Relaxed structures: P-3m1 NiTe2(0001) on P21/c ZrO2(110)

10 cells of NiTe2(0001) on 3 of ZrO2(110), with [1-210] along [1-10]; the film is strained by −4.8% and −4.9% in the plane and +8.1% along its normal. The learned potential PET-MAD placed the film on the substrate, for up to three pairs of terminations. DFT then relaxed up to 6 Å on each side of the interface, with the rest of the substrate held and the rest of the film rigid, and the same atoms of each slab alone.

The interface (30 Ni, 120 O, 60 Te and 60 Zr atoms), relaxed in r2SCAN+rVV10:
270
Lattice="-0.8306 7.2795 0 -15.9546 0 0 0 0 48" pbc="T T F"
O -13.174 4.173 7.119
O -7.856 4.173 7.119
O -2.538 4.173 7.119
O -15.693 4.269 7.174
O -10.375 4.269 7.174
O -5.057 4.269 7.174
O -12.872 7.166 7.25
O -7.554 7.166 7.25
O -2.236 7.166 7.25
O -14.65 0.494 7.456
O -9.332 0.494 7.456
O -4.014 0.494 7.456
Zr -14.52 2.585 7.493
Zr -9.202 2.585 7.493
Zr -3.884 2.585 7.493
Zr -14.417 5.926 7.62
Zr -9.099 5.926 7.62
Zr -3.781 5.926 7.62
O -16.197 2.266 8.614
O -10.879 2.266 8.614
O -5.561 2.266 8.614
Zr -11.851 4.085 8.747
Zr -6.532 4.085 8.747
Zr -1.214 4.085 8.747
Zr -11.016 0.221 8.901
Zr -5.697 0.221 8.901
Zr -0.379 0.221 8.901
O -13.52 2.708 9.144
O -8.201 2.708 9.144
O -2.883 2.708 9.144
O -15.898 5.817 9.21
O -10.58 5.817 9.21
O -5.261 5.817 9.21
O -13.26 5.721 9.326
O -7.942 5.721 9.326
O -2.624 5.721 9.326
O -12.216 0.65 10.674
O -6.898 0.65 10.674
O -1.58 0.65 10.674
O -14.869 0.74 10.755
O -9.55 0.74 10.755
O -4.232 0.74 10.755
O -11.858 3.644 10.844
O -6.539 3.644 10.844
O -1.221 3.644 10.844
Zr -14.511 6.253 10.985
Zr -9.193 6.253 10.985
Zr -3.875 6.253 10.985
Zr -13.584 2.401 11.189
Zr -8.265 2.401 11.189
Zr -2.947 2.401 11.189
O -14.517 4.216 11.428
O -9.199 4.216 11.428
O -3.881 4.216 11.428
O -16.26 5.966 12.158
O -10.942 5.966 12.158
O -5.623 5.966 12.158
Zr -10.996 0.512 12.466
Zr -5.677 0.512 12.466
Zr -0.359 0.512 12.466
Zr -16.259 3.964 12.659
Zr -10.941 3.964 12.659
Zr -5.623 3.964 12.659
O -13.601 6.591 12.765
O -8.283 6.591 12.765
O -2.964 6.591 12.765
O -15.027 2.185 12.874
O -12.368 2.24 12.927
O -9.709 2.185 12.874
O -7.05 2.24 12.927
O -4.391 2.185 12.874
O -1.732 2.24 12.927
O -12.227 4.419 14.32
O -6.909 4.419 14.32
O -1.591 4.419 14.32
O -14.886 4.474 14.373
O -9.568 4.474 14.373
O -4.25 4.474 14.373
O -10.995 0.068 14.482
O -5.677 0.068 14.482
O -0.358 0.068 14.482
Zr -13.655 2.695 14.588
Zr -8.336 2.695 14.588
Zr -3.018 2.695 14.588
Zr -13.6 6.147 14.78
Zr -8.282 6.147 14.78
Zr -2.963 6.147 14.78
O -13.654 0.693 15.089
O -8.335 0.693 15.089
O -3.017 0.693 15.089
O -15.429 2.43 15.796
O -10.111 2.43 15.796
O -4.793 2.43 15.796
Zr -16.314 4.255 16.105
Zr -10.996 4.255 16.105
Zr -5.677 4.255 16.105
Zr -15.428 0.428 16.297
Zr -10.11 0.428 16.297
Zr -4.792 0.428 16.297
O -12.77 3.055 16.404
O -7.452 3.055 16.404
O -2.134 3.055 16.404
O -15.027 5.928 16.512
O -9.709 5.928 16.512
O -4.391 5.928 16.512
O -12.368 5.983 16.565
O -7.05 5.983 16.565
O -1.732 5.983 16.565
O -14.056 0.938 18.011
O -11.397 0.883 17.958
O -8.738 0.938 18.011
O -6.079 0.883 17.958
O -3.419 0.938 18.011
O -0.76 0.883 17.958
O -16.313 3.811 18.12
O -10.995 3.811 18.12
O -5.677 3.811 18.12
Zr -13.655 6.438 18.226
Zr -8.336 6.438 18.226
Zr -3.018 6.438 18.226
Zr -12.769 2.611 18.419
Zr -7.451 2.611 18.419
Zr -2.133 2.611 18.419
O -13.654 4.436 18.727
O -8.335 4.436 18.727
O -3.017 4.436 18.727
O -15.405 6.183 19.465
O -10.085 6.187 19.461
O -4.761 6.182 19.467
Zr -15.501 0.718 19.719
Zr -10.181 0.721 19.71
Zr -4.854 0.718 19.71
Zr -4.763 4.145 19.904
Zr -15.41 4.15 19.912
Zr -10.09 4.153 19.897
O -12.749 6.763 20.042
O -7.416 6.754 20.031
O -2.111 6.755 20.048
O -14.21 2.383 20.14
O -8.892 2.383 20.128
O -3.569 2.376 20.137
O -11.546 2.47 20.207
O -6.223 2.456 20.196
O -0.912 2.466 20.214
O -11.352 4.682 21.542
O -6.037 4.655 21.542
O -8.712 4.607 21.638
O -0.713 4.663 21.572
O -14.029 4.603 21.667
O -3.394 4.576 21.677
O -15.58 0.42 21.76
O -10.262 0.433 21.75
O -4.934 0.421 21.76
Zr -7.446 2.901 21.927
Zr -12.763 2.908 21.957
Zr -2.117 2.888 21.989
Zr -12.747 6.333 22.126
Zr -7.422 6.32 22.106
Zr -2.108 6.312 22.141
O -7.584 0.86 22.238
O -2.256 0.848 22.304
O -12.888 0.87 22.277
Zr -10.162 4.49 23.24
O -9.133 2.658 23.34
Zr -4.872 4.434 23.273
Zr -15.481 4.471 23.297
Zr -14.552 0.547 23.427
Zr -3.931 0.519 23.438
Zr -9.218 0.566 23.404
O -14.429 2.644 23.383
O -3.794 2.616 23.411
O -6.427 3.18 23.589
O -11.735 3.271 23.615
O -1.098 3.242 23.651
O -14.195 6.14 23.704
O -8.877 6.146 23.666
O -3.583 6.103 23.715
O -11.401 6.224 23.748
O -6.118 6.161 23.731
O -0.788 6.218 23.772
Te -4.938 0.203 26.539
Te -8.403 1.464 26.498
Te -2.073 2.234 26.54
Te -14.676 0.818 26.601
Te -11.733 2.96 26.609
Te -5.359 3.789 26.552
Te -15.091 4.425 26.592
Te -8.8 5.11 26.553
Te -2.453 5.886 26.597
Te -12.181 6.629 26.626
Ni -7.518 3.438 27.904
Ni -7.951 7.089 27.905
Ni -0.84 0.564 28.002
Ni -10.465 1.275 28.021
Ni -4.168 2.085 28.004
Ni -13.843 2.743 28.009
Ni -1.24 4.178 27.993
Ni -10.889 4.924 28.002
Ni -4.583 5.724 27.969
Ni -14.28 6.372 28.007
Te -9.61 3.231 29.341
Te -6.719 5.398 29.306
Te -2.949 0.369 29.363
Te -12.575 1.034 29.367
Te -6.307 1.75 29.357
Te -15.962 2.501 29.43
Te -3.361 4.016 29.351
Te -12.998 4.678 29.373
Te -16.398 6.134 29.393
Te -10.034 6.852 29.369
Te -4.966 0.088 32.181
Te -14.622 0.816 32.181
Te -8.323 1.544 32.181
Te -2.025 2.272 32.181
Te -11.68 2.999 32.181
Te -5.382 3.728 32.181
Te -15.037 4.455 32.181
Te -8.739 5.183 32.181
Te -2.44 5.911 32.181
Te -12.096 6.639 32.181
Ni -0.767 0.573 33.597
Ni -10.423 1.301 33.597
Ni -4.124 2.029 33.597
Ni -13.78 2.757 33.597
Ni -7.481 3.485 33.597
Ni -1.183 4.213 33.597
Ni -10.838 4.941 33.597
Ni -4.54 5.669 33.597
Ni -14.195 6.397 33.597
Ni -7.897 7.125 33.597
Te -2.867 0.329 35.011
Te -12.523 1.057 35.011
Te -6.224 1.785 35.011
Te -15.88 2.513 35.011
Te -9.581 3.241 35.011
Te -3.282 3.969 35.011
Te -12.938 4.697 35.011
Te -6.639 5.425 35.011
Te -16.295 6.153 35.011
Te -9.996 6.881 35.011
Te -4.973 0.08 37.914
Te -14.628 0.808 37.914
Te -8.329 1.536 37.914
Te -2.031 2.264 37.914
Te -11.687 2.992 37.914
Te -5.388 3.72 37.914
Te -15.044 4.448 37.914
Te -8.745 5.176 37.914
Te -2.446 5.904 37.914
Te -12.102 6.631 37.914
Ni -0.772 0.563 39.315
Ni -10.428 1.291 39.315
Ni -4.129 2.019 39.315
Ni -13.785 2.747 39.315
Ni -7.486 3.475 39.315
Ni -1.187 4.203 39.315
Ni -10.843 4.931 39.315
Ni -4.544 5.659 39.315
Ni -14.2 6.387 39.315
Ni -7.901 7.115 39.315
Te -2.872 0.321 40.761
Te -12.528 1.049 40.761
Te -6.229 1.777 40.761
Te -15.885 2.505 40.761
Te -9.586 3.232 40.761
Te -3.287 3.96 40.761
Te -12.943 4.688 40.761
Te -6.644 5.416 40.761
Te -16.3 6.144 40.761
Te -10.001 6.872 40.761

The strained slab of P-3m1 NiTe2(0001) alone (30 Ni and 60 Te atoms), relaxed in r2SCAN+rVV10:
90
Lattice="-0.8306 7.2795 0 -15.9546 0 0 0 0 28" pbc="T T F"
Te -5.027 0.081 6.932
Te -14.683 0.808 6.932
Te -8.384 1.536 6.932
Te -2.086 2.264 6.932
Te -11.742 2.992 6.932
Te -5.443 3.72 6.932
Te -15.098 4.448 6.932
Te -8.8 5.176 6.932
Te -2.501 5.904 6.932
Te -12.157 6.632 6.932
Ni -0.844 0.564 8.351
Ni -10.5 1.292 8.351
Ni -4.201 2.02 8.351
Ni -13.857 2.748 8.351
Ni -7.558 3.475 8.351
Ni -1.259 4.203 8.351
Ni -10.915 4.931 8.351
Ni -4.616 5.659 8.351
Ni -14.272 6.387 8.351
Ni -7.973 7.115 8.351
Te -2.961 0.317 9.738
Te -12.617 1.045 9.738
Te -6.318 1.773 9.738
Te -15.974 2.501 9.738
Te -9.675 3.229 9.738
Te -3.376 3.957 9.738
Te -13.032 4.685 9.738
Te -6.733 5.413 9.738
Te -16.389 6.141 9.738
Te -10.09 6.869 9.738
Te -5.01 0.082 12.583
Te -14.666 0.81 12.583
Te -8.368 1.538 12.583
Te -2.069 2.266 12.583
Te -11.725 2.994 12.583
Te -5.426 3.722 12.583
Te -15.082 4.449 12.583
Te -8.783 5.178 12.583
Te -2.484 5.905 12.583
Te -12.14 6.633 12.583
Ni -0.811 0.567 13.998
Ni -10.467 1.295 13.998
Ni -4.168 2.023 13.998
Ni -13.824 2.751 13.998
Ni -7.525 3.479 13.998
Ni -1.227 4.207 13.998
Ni -10.882 4.935 13.998
Ni -4.584 5.663 13.998
Ni -14.239 6.391 13.998
Ni -7.941 7.119 13.998
Te -2.911 0.323 15.413
Te -12.567 1.051 15.413
Te -6.268 1.779 15.413
Te -15.924 2.507 15.413
Te -9.625 3.235 15.413
Te -3.326 3.963 15.413
Te -12.982 4.691 15.413
Te -6.683 5.419 15.413
Te -16.339 6.147 15.413
Te -10.04 6.875 15.413
Te -5.017 0.074 18.316
Te -14.672 0.802 18.316
Te -8.374 1.53 18.316
Te -2.075 2.258 18.316
Te -11.731 2.986 18.316
Te -5.432 3.714 18.316
Te -15.088 4.442 18.316
Te -8.789 5.17 18.316
Te -2.49 5.898 18.316
Te -12.146 6.626 18.316
Ni -0.816 0.557 19.716
Ni -10.472 1.285 19.716
Ni -4.173 2.013 19.716
Ni -13.829 2.741 19.716
Ni -7.53 3.469 19.716
Ni -1.231 4.197 19.716
Ni -10.887 4.925 19.716
Ni -4.588 5.653 19.716
Ni -14.244 6.381 19.716
Ni -7.945 7.109 19.716
Te -2.916 0.315 21.162
Te -12.572 1.043 21.162
Te -6.273 1.771 21.162
Te -15.929 2.499 21.162
Te -9.63 3.227 21.162
Te -3.331 3.954 21.162
Te -12.987 4.683 21.162
Te -6.688 5.41 21.162
Te -16.344 6.138 21.162
Te -10.045 6.866 21.162
